Relaxed surfaces of Ca3Ru2O7 (Cmc21)

Miller indices refer to the conventional cell with roughly a = 19.5 Å, b = 5.4 Å, c = 5.6 Å. A slab's termination, or an adsorbate's site, needn't be the most stable one. Unless it was free, the lattice is the bulk crystal's, which may come from another functional.

A (100) slab with Cl added as an adsorbate (12 Ca, 1 Cl, 28 O and 8 Ru atoms, net moment 17 μB), relaxed in RPBE with the first 28 atoms held:
49
Lattice="5.4799 5.6522 0 -5.4799 5.6522 0 0 0 22.8556" pbc="T T F"
O 0.958 2.993 6.274
O -0.958 5.819 6.274
O 4.522 5.819 6.274
O 0.958 8.646 6.274
Ca -1.256 3.522 6.526
Ca -4.223 6.348 6.526
Ca 1.256 6.348 6.526
Ca -1.256 9.175 6.526
O -3.028 4.841 7.818
O 2.452 4.841 7.818
O -2.452 7.667 7.818
O 3.028 7.667 7.818
Ru 1.391 3.165 8.207
Ru -1.391 5.991 8.207
Ru 4.089 5.991 8.207
Ru 1.391 8.817 8.207
O 0.31 1.443 8.581
O -0.31 4.269 8.581
O 0.31 7.095 8.581
O -0.31 9.922 8.581
Ca -1.289 2.818 10.178
O 1.87 3.309 10.178
Ca -4.191 5.644 10.178
Ca 1.289 5.644 10.178
O -1.87 6.135 10.178
O 3.61 6.135 10.178
Ca -1.289 8.47 10.178
O 1.87 8.962 10.178
O 0.276 1.456 11.747
O -0.285 4.302 11.717
O 0.305 7.124 11.708
O -0.3 9.93 11.761
Ru -1.358 5.984 12.14
Ru 1.391 8.812 12.143
Ru 1.332 3.139 12.175
Ru 4.108 5.994 12.158
O 2.449 4.82 12.536
O -3.019 4.857 12.556
O -2.482 7.653 12.568
O 3.048 7.688 12.576
Ca 1.379 6.349 13.874
Ca -1.277 9.144 13.859
O 0.842 2.993 14.036
O -0.811 5.875 13.967
O 0.914 8.602 13.996
Ca -1.456 3.661 14.125
O 4.508 5.793 14.053
Ca -4.18 6.288 14.08
Cl -2.967 4.918 16.174

A (100) slab (12 Ca, 28 O and 8 Ru atoms, net moment 16 μB), relaxed in RPBE with the first 28 atoms held:
48
Lattice="5.4799 5.6522 0 -5.4799 5.6522 0 0 0 22.8556" pbc="T T F"
O 0.958 2.993 6.274
O -0.958 5.819 6.274
O 4.522 5.819 6.274
O 0.958 8.646 6.274
Ca -1.256 3.522 6.526
Ca -4.223 6.348 6.526
Ca 1.256 6.348 6.526
Ca -1.256 9.175 6.526
O -3.028 4.841 7.818
O 2.452 4.841 7.818
O -2.452 7.667 7.818
O 3.028 7.667 7.818
Ru 1.391 3.165 8.207
Ru -1.391 5.991 8.207
Ru 4.089 5.991 8.207
Ru 1.391 8.817 8.207
O 0.31 1.443 8.581
O -0.31 4.269 8.581
O 0.31 7.095 8.581
O -0.31 9.922 8.581
Ca -1.289 2.818 10.178
O 1.87 3.309 10.178
Ca -4.191 5.644 10.178
Ca 1.289 5.644 10.178
O -1.87 6.135 10.178
O 3.61 6.135 10.178
Ca -1.289 8.47 10.178
O 1.87 8.962 10.178
O 0.309 1.444 11.774
O -0.31 4.27 11.773
O 0.31 7.096 11.774
O -0.31 9.922 11.774
Ru 1.39 3.166 12.149
Ru -1.39 5.992 12.149
Ru 4.089 5.991 12.148
Ru 1.39 8.818 12.148
O -3.029 4.842 12.539
O 2.451 4.842 12.538
O -2.451 7.669 12.538
O 3.029 7.668 12.538
Ca -1.259 3.524 13.83
Ca -4.223 6.349 13.83
Ca 1.258 6.35 13.832
Ca -1.256 9.175 13.831
O 0.957 2.994 14.081
O -0.957 5.821 14.082
O 4.522 5.82 14.082
O 0.959 8.647 14.083
